Relaxed surfaces of CoGa3 (P42/mnm)

Miller indices refer to the conventional cell with roughly a = 6.2 Å, c = 6.4 Å. A slab's termination, or an adsorbate's site, needn't be the most stable one. Unless it was free, the lattice is the bulk crystal's, which may come from another functional.

A (113) slab (24 Co and 72 Ga atoms), relaxed in r2SCAN:
96
Lattice="8.7387 0 0 4.3693 14.5887 0 0 0 25.5281" pbc="T T F"
Ga 10.58 14.267 7.202
Ga 7.509 2.077 7.52
Ga 4.218 10.307 7.47
Ga 1.607 2.209 7.732
Ga 6.559 4.753 7.681
Ga 2.24 4.868 7.677
Ga 8.683 8.695 7.709
Ga 3.908 0.693 7.795
Co 4.404 5.731 7.821
Co 11.758 12.3 8.101
Co 8.794 4.011 8.32
Ga 3.154 7.68 8.31
Co 5.557 12.025 8.298
Ga 5.822 7.405 8.4
Ga 10.564 10.221 8.352
Ga 4.495 14.101 8.524
Ga 6.691 10.075 8.59
Ga 8.791 6.312 8.886
Ga 7.381 12.823 9.413
Ga 10.054 12.759 9.521
Co 8.786 1.652 9.64
Ga 6.58 0.817 9.778
Ga 4.416 4.651 9.771
Co 10.127 8.158 9.836
Ga 2.187 0.805 9.921
Co 7.405 8.157 9.917
Ga 4.193 11.616 10.057
Ga 7.384 3.502 10.225
Co 4.387 0.112 10.281
Ga 1.383 3.545 10.28
Ga 8.797 10.058 10.512
Ga 2.248 6.157 10.637
Ga 6.636 6.127 10.766
Ga 4.404 2.319 11.02
Ga 3.047 8.907 11.286
Ga 5.738 8.875 11.372
Co 8.749 12.254 11.481
Ga 6.56 11.456 11.677
Ga 8.744 0.818 11.789
Co 3.036 4.24 11.791
Co 5.761 4.214 11.79
Ga 8.771 7.606 11.801
Ga 10.863 11.396 11.901
Co 4.368 10.779 12.212
Ga 7.403 14.114 12.234
Ga 10.131 14.123 12.221
Ga 4.396 6.127 12.49
Ga 6.577 2.245 12.766
Ga 2.208 2.262 12.762
Ga 4.396 12.97 13.038
Ga 7.403 4.982 13.294
Ga 10.131 4.973 13.307
Co 4.368 8.317 13.316
Ga 10.863 7.7 13.627
Co 1.392 0.293 13.738
Co 7.406 0.268 13.737
Ga 4.375 3.69 13.739
Ga 8.771 11.49 13.727
Ga 6.56 7.641 13.851
Co 8.749 6.843 14.047
Ga 5.738 10.222 14.156
Ga 11.785 10.189 14.242
Ga 8.773 2.188 14.508
Ga 6.636 12.969 14.763
Ga 10.986 12.939 14.891
Ga 8.797 9.039 15.016
Ga 5.752 0.962 15.248
Co 8.756 4.395 15.247
Ga 3.014 1.006 15.303
Ga 4.193 7.481 15.471
Ga 6.557 3.703 15.607
Co 7.405 10.94 15.611
Ga 2.211 3.691 15.75
Co 10.127 10.939 15.692
Ga 4.416 14.445 15.757
Co 4.416 2.856 15.888
Ga 10.054 6.337 16.007
Ga 7.381 6.273 16.115
Ga 8.791 12.785 16.642
Ga 6.691 9.021 16.938
Ga 4.495 4.995 17.004
Ga 5.822 11.692 17.128
Co 4.424 0.497 17.208
Co 5.557 7.072 17.23
Ga 10.564 8.876 17.176
Ga 11.892 11.416 17.218
Co 3.02 6.796 17.427
Ga 8.278 3.815 17.734
Co 4.404 13.365 17.707
Ga 5.977 2.299 17.796
Ga 8.683 10.401 17.82
Ga 6.559 14.344 17.847
Ga 10.979 14.229 17.851
Ga 3.14 2.431 18.008
Ga 4.218 8.789 18.058
Ga 1.842 4.829 18.326

A (201) slab (16 Co and 48 Ga atoms), relaxed in r2SCAN with the first 24 atoms held:
64
Lattice="6.1792 0 0 0 14.2207 0 0 0 25.4072" pbc="T T F"
Co 0.965 11.117 10.79
Ga 2.151 9.114 11.141
Ga 0.939 2.094 11.184
Ga 3.09 0.199 11.312
Ga 0 7.309 11.312
Ga 5.24 12.525 11.441
Ga 4.028 5.504 11.484
Co 5.215 3.502 11.835
Co 2.125 6.89 12.181
Ga 0.939 4.888 12.532
Ga 2.151 12.088 12.575
Ga 3.09 3.083 12.704
Ga 0 10.193 12.704
Ga 4.028 8.299 12.832
Ga 5.24 1.278 12.875
Co 4.054 13.496 13.226
Co 0.965 2.664 13.572
Ga 2.151 0.662 13.923
Ga 0.939 7.862 13.967
Ga 3.09 5.967 14.095
Ga 0 13.077 14.095
Ga 5.24 4.072 14.223
Ga 4.028 11.272 14.266
Co 5.215 9.27 14.617
Ga 2.297 1.179 6.817
Ga 5.456 3.831 7.202
Co 4.133 2.074 7.851
Ga 2.413 3.663 8.001
Co 0.791 5.307 8.088
Ga 0.105 1.321 8.21
Ga 0.816 10.705 8.222
Ga 2.716 8.95 8.595
Ga 4.093 13.958 8.566
Ga 5.32 6.737 8.693
Co 5.235 11.979 9.188
Co 2.151 1.109 9.409
Ga 2.167 6.389 9.616
Ga 0.949 13.327 9.551
Ga 3.051 11.556 9.71
Ga 0.058 4.179 9.857
Ga 5.184 9.759 10.042
Ga 4.01 2.482 10.09
Co 4.049 7.725 10.36
Co 2.137 12.654 15.04
Ga 2.243 3.6 15.357
Ga 0.937 10.64 15.441
Ga 6.132 1.915 15.513
Ga 5.111 7.084 15.552
Ga 4.066 14.095 15.676
Ga 3.067 8.971 15.856
Co 4.057 5.072 15.958
Co 0.841 8.356 16.307
Ga 2.104 6.451 16.798
Ga 0.913 13.671 16.762
Ga 6.154 4.709 16.999
Ga 3.29 11.672 17.041
Ga 5.188 9.875 17.063
Co 5.433 0.888 17.377
Ga 3.862 2.581 17.616
Co 2.173 4.178 17.602
Ga 5.793 7.35 18.12
Ga 0.855 2.352 18.165
Ga 3.991 5.476 18.444
Ga 4.202 13.554 18.432

A (102) slab (16 Co and 48 Ga atoms), relaxed in r2SCAN:
64
Lattice="6.1792 0 0 0 13.919 0 0 0 24.9227" pbc="T T F"
Ga 0.928 3.565 7.12
Ga 0.153 12.752 7.228
Ga 5.665 5.776 7.279
Ga 0.93 10.119 7.368
Co 4.171 13.433 7.423
Ga 5.626 8.209 7.728
Ga 5.231 1.518 7.805
Co 2.167 11.923 8.082
Ga 3.024 2.977 8.287
Ga 2.191 0.386 8.396
Ga 3.374 9.897 8.447
Co 5.197 3.851 8.532
Ga 1.986 7.578 8.651
Co 0.903 2.132 9.347
Ga 3.874 5.59 9.343
Ga 4.107 12.301 9.367
Ga 0.971 4.505 9.816
Co 4.071 8.033 9.758
Ga 0.981 11.479 9.999
Ga 6.097 0.126 10.088
Ga 6.151 7.057 10.222
Ga 5.113 2.783 10.619
Co 2.131 6.333 10.826
Ga 5.192 9.821 10.829
Ga 2.181 8.754 11.215
Ga 2.13 1.864 11.299
Co 5.225 12.236 11.399
Ga 3.067 4.409 11.723
Ga 3.113 11.327 11.875
Ga 4.089 7.002 12.061
Co 0.956 10.517 12.228
Ga 4.048 0.114 12.283
Ga 0.958 12.941 12.64
Co 4.046 2.539 12.695
Ga 1 6.054 12.861
Ga 0.023 1.729 13.048
Ga 6.157 8.647 13.199
Co 2.136 0.819 13.524
Ga 5.219 11.192 13.624
Ga 5.271 4.302 13.708
Ga 2.102 3.235 14.093
Co 5.22 6.723 14.097
Ga 2.023 10.273 14.303
Ga 3.062 5.999 14.701
Ga 3.007 12.93 14.835
Ga 4.071 1.576 14.923
Ga 4.061 8.55 15.107
Co 0.981 5.023 15.164
Ga 1.017 0.754 15.556
Ga 0.785 7.465 15.58
Co 3.993 10.923 15.575
Ga 5.075 5.478 16.272
Co 2.107 9.205 16.39
Ga 0.285 3.159 16.475
Ga 5.281 12.669 16.527
Ga 6.113 10.079 16.635
Co 5.257 1.132 16.841
Ga 2.141 11.538 17.118
Ga 2.536 4.846 17.195
Co 1.081 13.542 17.5
Ga 4.019 2.936 17.554
Ga 2.575 7.28 17.644
Ga 3.243 0.303 17.694
Ga 4.017 9.49 17.802

A (310) slab (24 Co and 72 Ga atoms), relaxed in r2SCAN:
96
Lattice="6.404 0 0 0 19.5402 0 0 0 24.5566" pbc="T T F"
Ga 3.202 10.25 6.926
Ga 0 10.967 6.998
Ga 1.555 14.86 7.037
Ga 4.849 14.86 7.037
Ga 1.819 18.24 7.077
Ga 4.585 18.24 7.077
Co 3.202 5.159 7.194
Co 0 8.594 7.268
Ga 0 0.497 7.385
Ga 3.202 0.98 7.467
Ga 1.495 6.724 7.487
Ga 4.909 6.724 7.487
Ga 1.768 3.339 7.583
Ga 4.636 3.339 7.583
Co 0 13.233 7.645
Co 3.202 16.374 7.784
Ga 1.755 12.242 8.849
Ga 4.649 12.242 8.849
Ga 1.501 9.125 8.912
Ga 4.903 9.125 8.912
Co 0 2.506 8.969
Ga 0 4.901 9.209
Co 3.202 18.746 9.172
Ga 3.202 5.168 9.387
Ga 0 14.584 9.446
Ga 3.202 14.682 9.361
Ga 1.599 17.04 9.531
Ga 4.806 17.04 9.531
Co 0 7.218 9.578
Ga 1.507 0.692 9.74
Ga 4.897 0.692 9.74
Co 3.202 10.505 9.733
Ga 1.534 3.133 10.843
Ga 4.87 3.133 10.843
Co 3.202 12.918 10.838
Ga 1.613 6.469 11.106
Ga 4.791 6.469 11.106
Co 0 16.244 11.078
Ga 0 8.764 11.311
Ga 3.202 8.755 11.254
Ga 3.202 18.492 11.398
Ga 0 18.551 11.422
Ga 1.662 11.129 11.461
Ga 4.742 11.129 11.461
Co 0 1.339 11.587
Co 3.202 4.631 11.656
Ga 1.586 14.469 11.667
Ga 4.818 14.469 11.667
Co 3.202 7.093 12.901
Ga 1.586 16.795 12.889
Ga 4.818 16.795 12.889
Co 0 10.385 12.97
Ga 1.662 0.595 13.095
Ga 4.742 0.595 13.095
Ga 0 12.713 13.135
Ga 0 2.961 13.246
Ga 3.202 12.772 13.158
Ga 3.202 2.969 13.302
Ga 1.613 5.255 13.451
Ga 4.791 5.255 13.451
Co 0 15.021 13.479
Ga 1.534 8.591 13.714
Ga 4.87 8.591 13.714
Co 3.202 18.346 13.719
Co 3.202 1.219 14.824
Ga 1.507 11.032 14.816
Ga 4.897 11.032 14.816
Co 0 4.506 14.979
Ga 1.599 14.224 15.026
Ga 4.806 14.224 15.026
Ga 0 16.68 15.111
Ga 3.202 6.556 15.17
Ga 3.202 16.582 15.196
Ga 0 6.823 15.348
Co 3.202 12.519 15.385
Ga 1.501 2.6 15.645
Ga 4.903 2.6 15.645
Co 0 9.218 15.587
Ga 1.755 19.023 15.707
Ga 4.649 19.023 15.707
Co 3.202 14.891 16.773
Co 0 18.032 16.912
Ga 1.768 8.385 16.974
Ga 4.636 8.385 16.974
Ga 1.495 5 17.069
Ga 4.909 5 17.069
Ga 3.202 10.745 17.09
Ga 0 11.227 17.172
Co 0 3.13 17.288
Co 3.202 6.565 17.362
Ga 1.819 13.025 17.48
Ga 4.585 13.025 17.48
Ga 1.555 16.405 17.52
Ga 4.849 16.405 17.52
Ga 0 0.758 17.559
Ga 3.202 1.474 17.63
